Relaxed structures from a DFT study of SiCl4 adsorbed on fluorinated α-Al2O3(1-102), with 8.2 terminal F and 8.2 bridging F per nm²

They can include metastable forms and reference structures, such as a clean host or a free molecule. Learned potentials proposed many of the starting structures, and made any amorphous part.

A slab (Al60Cl4F40O70Si), relaxed in r2SCAN+rVV10 with the first 60 atoms held:
175
Lattice="10.7983 0 0 0.6738 11.2722 0 0 0 33" pbc="T T F"
F 8.85 0.266 5
F 0.411 1.904 5.001
F 4.666 2.52 5.001
F 7.024 4.159 5.001
F 0.482 4.775 5.001
F 2.84 6.413 5.001
F 7.095 7.029 5
F 9.453 8.667 5.001
F 2.911 9.284 5.001
F 5.269 10.922 5.001
F 1.98 0.335 6.452
F 6.678 0.714 6.452
F 8.594 2.59 6.452
F 2.493 2.968 6.452
F 4.409 4.844 6.452
F 9.107 5.222 6.452
F 11.023 7.099 6.452
F 4.922 7.477 6.452
F 6.838 9.353 6.452
F 0.738 9.731 6.452
Al 8.525 0.551 6.565
Al 0.829 1.789 6.566
Al 4.34 2.805 6.566
Al 7.442 4.043 6.566
Al 10.954 5.06 6.566
Al 3.258 6.297 6.566
Al 6.769 7.314 6.565
Al 9.871 8.552 6.565
Al 2.585 9.569 6.565
Al 5.686 10.806 6.566
O 10.213 0.896 7.395
O 4.372 1.134 7.395
O 6.029 3.15 7.395
O 10.986 3.389 7.395
O 1.844 5.405 7.395
O 6.801 5.643 7.395
O 8.458 7.659 7.395
O 2.617 7.898 7.395
O 4.273 9.914 7.395
O 9.231 10.152 7.395
Al 2.865 0.33 8.176
Al 6.187 1.45 8.176
Al 9.479 2.585 8.176
Al 2.002 3.704 8.176
Al 5.295 4.839 8.176
Al 8.616 5.959 8.176
Al 1.11 7.094 8.176
Al 4.431 8.213 8.176
Al 7.724 9.348 8.176
Al 11.045 10.468 8.176
O 8.004 1.367 8.489
O 1.796 1.802 8.488
O 3.819 3.622 8.489
O 8.411 4.057 8.489
O 10.433 5.876 8.489
O 4.226 6.311 8.489
O 6.248 8.13 8.489
O 10.84 8.565 8.489
O 2.063 10.385 8.489
O 6.655 10.82 8.489
O 5.492 1.735 9.846
O 10.099 2.161 9.849
O 8.337 8.912 9.849
O 10.351 10.744 9.849
O 4.151 11.172 9.848
O 1.313 3.982 9.854
O 5.905 4.413 9.854
O 7.921 6.233 9.854
O 1.721 6.664 9.852
O 3.733 8.488 9.851
Al 8.591 0.926 10.185
Al 1.117 2.047 10.192
Al 4.407 3.182 10.193
Al 7.721 4.301 10.187
Al 11.023 5.434 10.191
Al 3.539 6.562 10.191
Al 6.832 7.697 10.193
Al 10.146 8.821 10.191
Al 2.647 9.952 10.193
Al 5.965 11.067 10.197
O 7.103 0.08 10.862
O 1.227 0.342 10.893
O 2.92 2.352 10.922
O 7.853 2.604 10.903
O 9.53 4.606 10.927
O 3.663 4.859 10.927
O 5.34 6.855 10.922
O 10.273 7.112 10.921
O 1.153 9.111 10.913
O 6.086 9.355 10.907
Al 3.056 0.635 11.64
Al 6.355 1.746 11.615
Al 9.658 2.885 11.626
Al 2.178 4.016 11.648
Al 5.457 5.142 11.639
Al 8.778 6.283 11.625
Al 1.274 7.411 11.628
Al 4.594 8.539 11.631
Al 7.885 9.682 11.636
Al 11.214 10.791 11.631
O 4.86 0.525 11.966
O 9.462 0.976 11.976
O 0.673 2.798 11.98
O 5.287 3.231 11.994
O 7.28 5.049 11.976
O 1.084 5.479 11.981
O 3.085 7.303 11.974
O 7.694 7.731 11.977
O 9.702 9.564 11.977
O 3.503 9.976 11.98
O 6.972 1.282 13.228
O 2.279 0.863 13.282
O 0.588 7.657 13.346
O 5.161 8.094 13.35
O 7.193 9.913 13.327
O 0.981 10.337 13.337
O 8.977 3.145 13.35
O 2.773 3.595 13.363
O 4.798 5.431 13.358
O 9.363 5.839 13.362
Al 8.687 1.252 13.631
Al 1.296 2.328 13.637
Al 7.915 4.605 13.61
Al 0.395 5.758 13.647
Al 3.682 6.904 13.64
Al 6.983 8.063 13.631
Al 10.324 9.146 13.643
Al 5.524 0.243 13.742
Al 4.633 3.356 13.699
Al 2.812 10.291 13.661
O 10.559 1.569 14.45
O 4.597 1.731 14.353
O 0.553 4.066 14.421
O 2.205 6.079 14.436
O 7.162 6.356 14.417
O 8.825 8.354 14.432
O 6.454 3.86 14.488
O 2.97 8.557 14.457
O 4.59 10.584 14.477
O 9.573 10.859 14.462
Al 5.695 5.481 15.039
Al 9.978 3.148 15.226
Al 2.272 4.374 15.185
Al 8.851 6.705 15.203
Al 3.376 0.907 15.338
Al 1.55 7.68 15.259
Al 4.663 8.947 15.261
Al 8.155 9.957 15.257
Al 11.255 11.177 15.267
F 2.154 2.334 15.367
F 4.134 4.236 15.364
F 8.739 4.587 15.413
F 10.68 6.497 15.386
F 4.613 6.838 15.44
F 6.494 8.708 15.373
F 11.194 9.133 15.386
F 2.272 10.99 15.382
F 6.982 11.256 15.392
F 8.273 2.208 15.56
Al 6.93 3.277 16.232
F 6.285 4.951 16.627
F 5.736 2.276 16.725
F 10.228 0.222 16.833
F 10.406 3.165 16.809
F 2.023 4.637 16.781
F 8.459 6.79 16.793
F 1.921 7.547 16.841
F 8.605 9.702 16.814
F 4.377 9.109 16.86
F 3.549 0.742 16.952
Cl 7.988 3.304 18.342
Cl 6.578 0.341 18.986
Cl 4.833 3.175 19.513
Si 6.595 2.237 19.586
Cl 7.453 2.442 21.392

A slab (Al60Cl4F40O70Si), relaxed in r2SCAN+rVV10 with the first 60 atoms held:
175
Lattice="10.7983 0 0 0.6738 11.2722 0 0 0 33" pbc="T T F"
F 8.85 0.266 5
F 0.411 1.904 5.001
F 4.666 2.52 5.001
F 7.024 4.159 5.001
F 0.482 4.775 5.001
F 2.84 6.413 5.001
F 7.095 7.029 5
F 9.453 8.667 5.001
F 2.911 9.284 5.001
F 5.269 10.922 5.001
F 1.98 0.335 6.452
F 6.678 0.714 6.452
F 8.594 2.59 6.452
F 2.493 2.968 6.452
F 4.409 4.844 6.452
F 9.107 5.222 6.452
F 11.023 7.099 6.452
F 4.922 7.477 6.452
F 6.838 9.353 6.452
F 0.738 9.731 6.452
Al 8.525 0.551 6.565
Al 0.829 1.789 6.566
Al 4.34 2.805 6.566
Al 7.442 4.043 6.566
Al 10.954 5.06 6.566
Al 3.258 6.297 6.566
Al 6.769 7.314 6.565
Al 9.871 8.552 6.565
Al 2.585 9.569 6.565
Al 5.686 10.806 6.566
O 10.213 0.896 7.395
O 4.372 1.134 7.395
O 6.029 3.15 7.395
O 10.986 3.389 7.395
O 1.844 5.405 7.395
O 6.801 5.643 7.395
O 8.458 7.659 7.395
O 2.617 7.898 7.395
O 4.273 9.914 7.395
O 9.231 10.152 7.395
Al 2.865 0.33 8.176
Al 6.187 1.45 8.176
Al 9.479 2.585 8.176
Al 2.002 3.704 8.176
Al 5.295 4.839 8.176
Al 8.616 5.959 8.176
Al 1.11 7.094 8.176
Al 4.431 8.213 8.176
Al 7.724 9.348 8.176
Al 11.045 10.468 8.176
O 8.004 1.367 8.489
O 1.796 1.802 8.488
O 3.819 3.622 8.489
O 8.411 4.057 8.489
O 10.433 5.876 8.489
O 4.226 6.311 8.489
O 6.248 8.13 8.489
O 10.84 8.565 8.489
O 2.063 10.385 8.489
O 6.655 10.82 8.489
O 10.101 2.154 9.843
O 1.317 3.977 9.85
O 1.727 6.67 9.848
O 5.484 1.726 9.85
O 5.91 4.42 9.852
O 7.915 6.238 9.851
O 3.736 8.494 9.855
O 8.336 8.918 9.85
O 10.348 10.737 9.851
O 4.144 11.176 9.854
Al 8.586 0.926 10.197
Al 1.113 2.06 10.198
Al 4.409 3.187 10.196
Al 7.722 4.292 10.187
Al 11.03 5.427 10.187
Al 3.538 6.55 10.193
Al 6.83 7.695 10.187
Al 10.157 8.811 10.189
Al 2.645 9.96 10.195
Al 5.955 11.082 10.192
O 7.088 0.086 10.905
O 1.23 0.353 10.929
O 2.92 2.349 10.92
O 7.831 2.588 10.859
O 9.531 4.603 10.892
O 3.669 4.855 10.924
O 5.344 6.864 10.922
O 10.275 7.108 10.916
O 1.156 9.111 10.921
O 6.088 9.369 10.922
Al 6.375 1.767 11.64
Al 9.651 2.879 11.604
Al 5.486 5.153 11.639
Al 8.771 6.254 11.604
Al 1.279 7.4 11.63
Al 4.581 8.541 11.617
Al 7.898 9.668 11.612
Al 11.195 10.804 11.635
Al 3.02 0.666 11.667
Al 2.183 3.995 11.671
O 4.838 0.543 11.982
O 9.435 0.959 11.969
O 0.669 2.8 11.982
O 5.29 3.231 11.982
O 7.297 5.048 11.999
O 1.106 5.484 11.958
O 3.093 7.31 11.985
O 7.699 7.736 11.975
O 9.701 9.538 11.977
O 3.504 9.996 11.981
O 8.911 3.124 13.205
O 6.94 1.304 13.326
O 2.813 3.591 13.345
O 4.806 5.431 13.348
O 9.401 5.843 13.302
O 5.161 8.131 13.338
O 1 10.3 13.332
O 2.335 0.91 13.395
O 0.59 7.631 13.366
O 7.215 9.904 13.351
Al 5.471 0.156 13.647
Al 0.437 5.68 13.632
Al 6.946 8.014 13.602
Al 10.321 9.102 13.626
Al 2.824 10.273 13.648
Al 8.808 1.386 13.744
Al 4.591 3.509 13.651
Al 7.951 4.491 13.677
Al 3.711 6.882 13.651
Al 1.093 2.444 13.755
O 10.562 1.439 14.393
O 4.751 1.814 14.447
O 0.643 4.109 14.401
O 7.13 6.401 14.414
O 4.631 10.59 14.43
O 9.573 10.776 14.427
O 6.395 3.833 14.458
O 2.226 6.112 14.469
O 8.823 8.302 14.48
O 2.971 8.59 14.453
Al 8.892 6.54 14.929
Al 8.118 9.938 15.105
Al 11.287 11.117 15.09
Al 3.287 0.962 15.174
Al 2.228 4.399 15.241
Al 5.752 5.439 15.225
Al 1.56 7.677 15.239
Al 4.656 8.932 15.249
Al 6.415 2.181 15.33
F 6.326 0.059 15.413
F 8.148 1.887 15.407
F 2.153 2.383 15.415
F 4.114 4.29 15.395
F 8.677 4.845 15.399
F 4.603 6.908 15.372
F 6.539 8.789 15.399
F 11.194 9.133 15.382
F 2.264 10.96 15.417
F 10.602 6.56 15.466
F 3.66 0.742 16.756
F 5.918 2.548 16.841
F 1.957 4.666 16.839
F 6.267 5.499 16.786
F 1.893 7.629 16.84
F 4.404 9.144 16.849
F 8.677 9.787 16.751
F 10.809 11.258 16.789
F 7.709 0.715 18.037
Al 9.56 10.847 18.003
Cl 2.425 10.399 18.841
F 9.985 9.64 19.018
Cl 2.419 2.373 19.209
Cl 10.139 1.314 19.503
Si 1.34 0.811 19.846
Cl 1.539 0.54 21.83

A slab (Al60Cl4F40O70Si), relaxed in r2SCAN+rVV10 with the first 60 atoms held:
175
Lattice="10.7983 0 0 0.6738 11.2722 0 0 0 33" pbc="T T F"
F 8.85 0.266 5
F 0.411 1.904 5.001
F 4.666 2.52 5.001
F 7.024 4.159 5.001
F 0.482 4.775 5.001
F 2.84 6.413 5.001
F 7.095 7.029 5
F 9.453 8.667 5.001
F 2.911 9.284 5.001
F 5.269 10.922 5.001
F 1.98 0.335 6.452
F 6.678 0.714 6.452
F 8.594 2.59 6.452
F 2.493 2.968 6.452
F 4.409 4.844 6.452
F 9.107 5.222 6.452
F 11.023 7.099 6.452
F 4.922 7.477 6.452
F 6.838 9.353 6.452
F 0.738 9.731 6.452
Al 8.525 0.551 6.565
Al 0.829 1.789 6.566
Al 4.34 2.805 6.566
Al 7.442 4.043 6.566
Al 10.954 5.06 6.566
Al 3.258 6.297 6.566
Al 6.769 7.314 6.565
Al 9.871 8.552 6.565
Al 2.585 9.569 6.565
Al 5.686 10.806 6.566
O 10.213 0.896 7.395
O 4.372 1.134 7.395
O 6.029 3.15 7.395
O 10.986 3.389 7.395
O 1.844 5.405 7.395
O 6.801 5.643 7.395
O 8.458 7.659 7.395
O 2.617 7.898 7.395
O 4.273 9.914 7.395
O 9.231 10.152 7.395
Al 2.865 0.33 8.176
Al 6.187 1.45 8.176
Al 9.479 2.585 8.176
Al 2.002 3.704 8.176
Al 5.295 4.839 8.176
Al 8.616 5.959 8.176
Al 1.11 7.094 8.176
Al 4.431 8.213 8.176
Al 7.724 9.348 8.176
Al 11.045 10.468 8.176
O 8.004 1.367 8.489
O 1.796 1.802 8.488
O 3.819 3.622 8.489
O 8.411 4.057 8.489
O 10.433 5.876 8.489
O 4.226 6.311 8.489
O 6.248 8.13 8.489
O 10.84 8.565 8.489
O 2.063 10.385 8.489
O 6.655 10.82 8.489
O 5.492 1.735 9.847
O 10.099 2.162 9.849
O 8.336 8.912 9.848
O 10.351 10.744 9.848
O 4.152 11.172 9.849
O 1.314 3.982 9.854
O 5.905 4.412 9.855
O 7.92 6.232 9.854
O 1.722 6.664 9.852
O 3.734 8.488 9.852
Al 8.591 0.926 10.185
Al 1.117 2.047 10.192
Al 4.407 3.182 10.193
Al 7.721 4.301 10.188
Al 11.023 5.434 10.192
Al 3.539 6.562 10.192
Al 6.831 7.697 10.194
Al 10.146 8.821 10.19
Al 2.648 9.952 10.193
Al 5.965 11.067 10.198
O 7.103 0.08 10.863
O 1.228 0.342 10.893
O 2.921 2.352 10.923
O 7.853 2.604 10.904
O 9.53 4.606 10.928
O 3.664 4.858 10.928
O 5.34 6.854 10.923
O 10.273 7.112 10.92
O 1.154 9.11 10.912
O 6.085 9.355 10.907
Al 3.057 0.635 11.643
Al 6.355 1.745 11.618
Al 9.657 2.886 11.626
Al 2.178 4.015 11.649
Al 5.457 5.141 11.641
Al 8.776 6.283 11.624
Al 1.275 7.411 11.627
Al 4.593 8.539 11.632
Al 7.884 9.682 11.635
Al 11.215 10.79 11.628
O 4.861 0.527 11.969
O 9.462 0.975 11.973
O 0.672 2.798 11.98
O 5.288 3.231 11.998
O 7.28 5.046 11.977
O 1.085 5.479 11.98
O 3.085 7.302 11.976
O 7.693 7.731 11.975
O 9.702 9.565 11.975
O 3.503 9.977 11.982
O 6.976 1.283 13.231
O 2.279 0.865 13.285
O 0.588 7.656 13.346
O 7.189 9.914 13.323
O 0.981 10.335 13.333
O 8.973 3.142 13.355
O 2.774 3.595 13.364
O 4.798 5.427 13.361
O 9.364 5.84 13.36
O 5.159 8.093 13.351
Al 8.692 1.246 13.625
Al 1.293 2.328 13.639
Al 7.911 4.601 13.613
Al 0.398 5.756 13.645
Al 3.682 6.903 13.642
Al 6.982 8.066 13.63
Al 10.324 9.148 13.641
Al 5.527 0.243 13.747
Al 4.633 3.357 13.703
Al 2.81 10.293 13.664
O 10.552 1.565 14.446
O 4.604 1.733 14.363
O 0.552 4.065 14.418
O 2.205 6.079 14.437
O 7.16 6.354 14.408
O 8.824 8.356 14.424
O 6.456 3.861 14.506
O 2.969 8.556 14.46
O 4.59 10.585 14.481
O 9.572 10.859 14.464
Al 5.697 5.482 15.042
Al 9.975 3.147 15.23
Al 2.269 4.371 15.186
Al 8.855 6.7 15.174
Al 3.38 0.91 15.343
Al 1.549 7.681 15.257
Al 4.663 8.95 15.263
Al 8.16 9.953 15.269
Al 11.252 11.177 15.272
F 2.155 2.339 15.368
F 4.131 4.235 15.372
F 8.763 4.606 15.416
F 10.677 6.496 15.385
F 4.612 6.834 15.441
F 6.495 8.708 15.374
F 11.193 9.132 15.383
F 2.267 10.987 15.379
F 6.987 11.252 15.394
F 8.276 2.238 15.597
Al 6.918 3.286 16.264
F 6.291 4.962 16.64
F 10.228 0.218 16.838
F 5.761 2.269 16.791
F 10.467 3.125 16.794
F 2.01 4.662 16.778
F 8.431 6.815 16.758
F 1.888 7.536 16.848
F 8.626 9.692 16.817
F 4.364 9.084 16.862
F 3.531 0.728 16.953
Cl 7.992 3.231 18.401
Cl 10.428 5.539 18.755
Si 8.705 4.913 19.522
Cl 7.241 6.272 19.552
Cl 8.963 4.078 21.33

A slab (Al60Cl4F40O70Si), relaxed in r2SCAN+rVV10 with the first 60 atoms held:
175
Lattice="10.7983 0 0 0.6738 11.2722 0 0 0 33" pbc="T T F"
F 8.85 0.266 5
F 0.411 1.904 5.001
F 4.666 2.52 5.001
F 7.024 4.159 5.001
F 0.482 4.775 5.001
F 2.84 6.413 5.001
F 7.095 7.029 5
F 9.453 8.667 5.001
F 2.911 9.284 5.001
F 5.269 10.922 5.001
F 1.98 0.335 6.452
F 6.678 0.714 6.452
F 8.594 2.59 6.452
F 2.493 2.968 6.452
F 4.409 4.844 6.452
F 9.107 5.222 6.452
F 11.023 7.099 6.452
F 4.922 7.477 6.452
F 6.838 9.353 6.452
F 0.738 9.731 6.452
Al 8.525 0.551 6.565
Al 0.829 1.789 6.566
Al 4.34 2.805 6.566
Al 7.442 4.043 6.566
Al 10.954 5.06 6.566
Al 3.258 6.297 6.566
Al 6.769 7.314 6.565
Al 9.871 8.552 6.565
Al 2.585 9.569 6.565
Al 5.686 10.806 6.566
O 10.213 0.896 7.395
O 4.372 1.134 7.395
O 6.029 3.15 7.395
O 10.986 3.389 7.395
O 1.844 5.405 7.395
O 6.801 5.643 7.395
O 8.458 7.659 7.395
O 2.617 7.898 7.395
O 4.273 9.914 7.395
O 9.231 10.152 7.395
Al 2.865 0.33 8.176
Al 6.187 1.45 8.176
Al 9.479 2.585 8.176
Al 2.002 3.704 8.176
Al 5.295 4.839 8.176
Al 8.616 5.959 8.176
Al 1.11 7.094 8.176
Al 4.431 8.213 8.176
Al 7.724 9.348 8.176
Al 11.045 10.468 8.176
O 8.004 1.367 8.489
O 1.796 1.802 8.488
O 3.819 3.622 8.489
O 8.411 4.057 8.489
O 10.433 5.876 8.489
O 4.226 6.311 8.489
O 6.248 8.13 8.489
O 10.84 8.565 8.489
O 2.063 10.385 8.489
O 6.655 10.82 8.489
O 5.492 1.727 9.85
O 10.092 2.157 9.85
O 1.308 3.981 9.85
O 5.908 4.412 9.85
O 7.921 6.236 9.851
O 1.724 6.666 9.851
O 3.737 8.49 9.851
O 8.337 8.92 9.85
O 10.351 10.745 9.851
O 4.152 11.175 9.85
Al 8.59 0.929 10.191
Al 1.108 2.051 10.191
Al 4.405 3.184 10.191
Al 7.722 4.306 10.192
Al 11.019 5.438 10.191
Al 3.538 6.56 10.191
Al 6.835 7.693 10.191
Al 10.152 8.814 10.191
Al 2.65 9.947 10.191
Al 5.967 11.069 10.191
O 7.099 0.093 10.911
O 1.231 0.346 10.912
O 2.914 2.348 10.911
O 7.844 2.601 10.912
O 9.528 4.602 10.911
O 3.66 4.855 10.911
O 5.344 6.857 10.912
O 10.273 7.109 10.911
O 1.159 9.111 10.911
O 6.089 9.364 10.913
Al 3.037 0.643 11.632
Al 6.353 1.765 11.633
Al 9.65 2.897 11.633
Al 2.169 4.02 11.633
Al 5.466 5.152 11.633
Al 8.782 6.274 11.633
Al 1.282 7.406 11.632
Al 4.598 8.528 11.633
Al 7.896 9.661 11.633
Al 11.211 10.783 11.632
O 4.851 0.537 11.975
O 9.451 0.968 11.975
O 0.666 2.792 11.976
O 5.266 3.222 11.975
O 7.28 5.046 11.976
O 1.082 5.476 11.975
O 3.097 7.3 11.976
O 7.695 7.731 11.975
O 9.71 9.554 11.975
O 3.512 9.985 11.975
O 2.35 0.894 13.333
O 6.94 1.327 13.332
O 8.961 3.147 13.335
O 2.756 3.584 13.333
O 4.778 5.402 13.333
O 9.369 5.836 13.332
O 0.593 7.655 13.331
O 5.188 8.093 13.336
O 7.209 9.912 13.336
O 1.001 10.346 13.332
Al 5.467 0.112 13.65
Al 8.754 1.247 13.65
Al 1.28 2.365 13.649
Al 0.385 5.755 13.649
Al 10.324 9.124 13.648
Al 2.816 10.261 13.648
Al 4.572 3.501 13.65
Al 7.895 4.619 13.651
Al 3.711 6.872 13.651
Al 7.003 8.008 13.65
O 10.57 1.563 14.434
O 4.73 1.798 14.431
O 6.387 3.816 14.434
O 0.544 4.055 14.434
O 2.202 6.07 14.434
O 7.16 6.309 14.436
O 8.815 8.323 14.428
O 2.977 8.561 14.432
O 4.635 10.579 14.432
O 9.591 10.819 14.429
Al 3.315 0.906 15.254
Al 6.413 2.147 15.27
Al 9.932 3.161 15.263
Al 2.232 4.4 15.262
Al 5.749 5.413 15.266
Al 8.846 6.657 15.266
Al 1.565 7.669 15.264
Al 4.664 8.91 15.26
Al 8.178 9.926 15.256
Al 11.278 11.16 15.254
F 6.357 0.108 15.379
F 8.258 1.985 15.377
F 2.164 2.363 15.368
F 4.08 4.24 15.372
F 8.781 4.616 15.373
F 10.692 6.493 15.371
F 4.598 6.868 15.372
F 6.514 8.753 15.378
F 11.211 9.12 15.367
F 2.33 10.996 15.362
F 10.322 0.161 16.828
F 3.703 0.795 16.826
F 6.047 2.451 16.821
F 10.333 3.044 16.833
F 1.905 4.679 16.828
F 6.165 5.306 16.831
F 8.524 6.939 16.832
F 1.973 7.552 16.831
F 4.324 9.187 16.824
F 8.657 9.797 16.802
Cl 6.324 10.639 18.845
Cl 8.303 1.343 18.935
Si 8.011 11.101 19.87
Cl 9.219 9.487 19.99
Cl 6.823 0.424 21.732

A slab (Al60F40O70), relaxed in r2SCAN+rVV10 with the first 60 atoms held:
170
Lattice="10.7983 0 0 0.6738 11.2722 0 0 0 29" pbc="T T F"
F 8.85 0.266 5
F 0.411 1.904 5.001
F 4.666 2.52 5.001
F 7.024 4.159 5.001
F 0.482 4.775 5.001
F 2.84 6.413 5.001
F 7.095 7.029 5
F 9.453 8.667 5.001
F 2.911 9.284 5.001
F 5.269 10.922 5.001
F 1.98 0.335 6.452
F 6.678 0.714 6.452
F 8.594 2.59 6.452
F 2.493 2.968 6.452
F 4.409 4.844 6.452
F 9.107 5.222 6.452
F 11.023 7.099 6.452
F 4.922 7.477 6.452
F 6.838 9.353 6.452
F 0.738 9.731 6.452
Al 8.525 0.551 6.565
Al 0.829 1.789 6.566
Al 4.34 2.805 6.566
Al 7.442 4.043 6.566
Al 10.954 5.06 6.566
Al 3.258 6.297 6.566
Al 6.769 7.314 6.565
Al 9.871 8.552 6.565
Al 2.585 9.569 6.565
Al 5.686 10.806 6.566
O 10.213 0.896 7.395
O 4.372 1.134 7.395
O 6.029 3.15 7.395
O 10.986 3.389 7.395
O 1.844 5.405 7.395
O 6.801 5.643 7.395
O 8.458 7.659 7.395
O 2.617 7.898 7.395
O 4.273 9.914 7.395
O 9.231 10.152 7.395
Al 2.865 0.33 8.176
Al 6.187 1.45 8.176
Al 9.479 2.585 8.176
Al 2.002 3.704 8.176
Al 5.295 4.839 8.176
Al 8.616 5.959 8.176
Al 1.11 7.094 8.176
Al 4.431 8.213 8.176
Al 7.724 9.348 8.176
Al 11.045 10.468 8.176
O 8.004 1.367 8.489
O 1.796 1.802 8.488
O 3.819 3.622 8.489
O 8.411 4.057 8.489
O 10.433 5.876 8.489
O 4.226 6.311 8.489
O 6.248 8.13 8.489
O 10.84 8.565 8.489
O 2.063 10.385 8.489
O 6.655 10.82 8.489
O 10.1 2.153 9.843
O 1.316 3.978 9.849
O 1.727 6.671 9.847
O 5.485 1.725 9.851
O 5.91 4.419 9.852
O 7.915 6.239 9.851
O 3.736 8.494 9.855
O 8.337 8.918 9.851
O 10.348 10.736 9.852
O 4.144 11.176 9.854
Al 8.586 0.926 10.197
Al 1.113 2.06 10.198
Al 4.409 3.186 10.195
Al 7.722 4.292 10.187
Al 11.03 5.427 10.187
Al 3.538 6.549 10.193
Al 6.829 7.695 10.186
Al 10.158 8.811 10.189
Al 2.645 9.961 10.195
Al 5.955 11.082 10.192
O 7.088 0.087 10.908
O 1.229 0.352 10.929
O 2.92 2.349 10.917
O 7.831 2.587 10.86
O 9.531 4.604 10.892
O 3.669 4.855 10.923
O 5.345 6.864 10.921
O 10.275 7.109 10.915
O 1.156 9.112 10.921
O 6.088 9.369 10.921
Al 6.375 1.768 11.642
Al 9.651 2.88 11.604
Al 5.485 5.152 11.639
Al 8.772 6.254 11.604
Al 1.279 7.4 11.63
Al 4.58 8.54 11.615
Al 7.899 9.667 11.611
Al 11.196 10.803 11.636
Al 3.019 0.667 11.666
Al 2.182 3.996 11.667
O 4.839 0.543 11.982
O 9.435 0.957 11.971
O 0.668 2.799 11.978
O 5.29 3.231 11.982
O 7.296 5.048 11.998
O 1.105 5.484 11.956
O 3.093 7.309 11.983
O 7.701 7.737 11.976
O 9.701 9.538 11.983
O 3.505 9.996 11.98
O 8.91 3.124 13.205
O 6.938 1.307 13.334
O 2.811 3.588 13.338
O 4.805 5.431 13.348
O 9.401 5.846 13.301
O 5.159 8.129 13.333
O 7.215 9.903 13.35
O 1.002 10.299 13.335
O 2.337 0.908 13.392
O 0.591 7.631 13.365
Al 5.462 0.156 13.648
Al 0.438 5.68 13.631
Al 6.938 8.009 13.599
Al 10.326 9.1 13.631
Al 2.83 10.274 13.649
Al 8.816 1.388 13.745
Al 4.585 3.509 13.65
Al 7.951 4.494 13.675
Al 3.711 6.884 13.65
Al 1.102 2.446 13.751
O 10.568 1.439 14.388
O 4.749 1.814 14.446
O 0.644 4.109 14.397
O 7.13 6.401 14.412
O 4.631 10.589 14.433
O 9.578 10.773 14.442
O 6.395 3.833 14.455
O 2.227 6.111 14.466
O 8.826 8.305 14.497
O 2.972 8.589 14.454
Al 8.892 6.537 14.93
Al 8.108 9.938 15.086
Al 11.3 11.12 15.087
Al 3.288 0.963 15.187
Al 5.75 5.439 15.224
Al 1.565 7.673 15.243
Al 6.426 2.179 15.304
Al 2.222 4.4 15.251
Al 4.649 8.934 15.265
F 6.323 0.052 15.409
F 8.159 1.874 15.406
F 2.153 2.387 15.409
F 4.113 4.286 15.393
F 8.676 4.842 15.395
F 4.605 6.91 15.372
F 6.539 8.788 15.398
F 11.196 9.129 15.386
F 2.272 10.958 15.414
F 10.602 6.557 15.463
F 3.645 0.751 16.769
F 5.972 2.475 16.842
F 1.943 4.676 16.841
F 6.272 5.491 16.78
F 1.897 7.617 16.84
F 8.621 9.843 16.779
F 10.856 11.253 16.799
F 4.405 9.159 16.86
Al 9.62 10.747 17.969
F 8.095 0.803 18.353
F 10.248 9.618 18.951
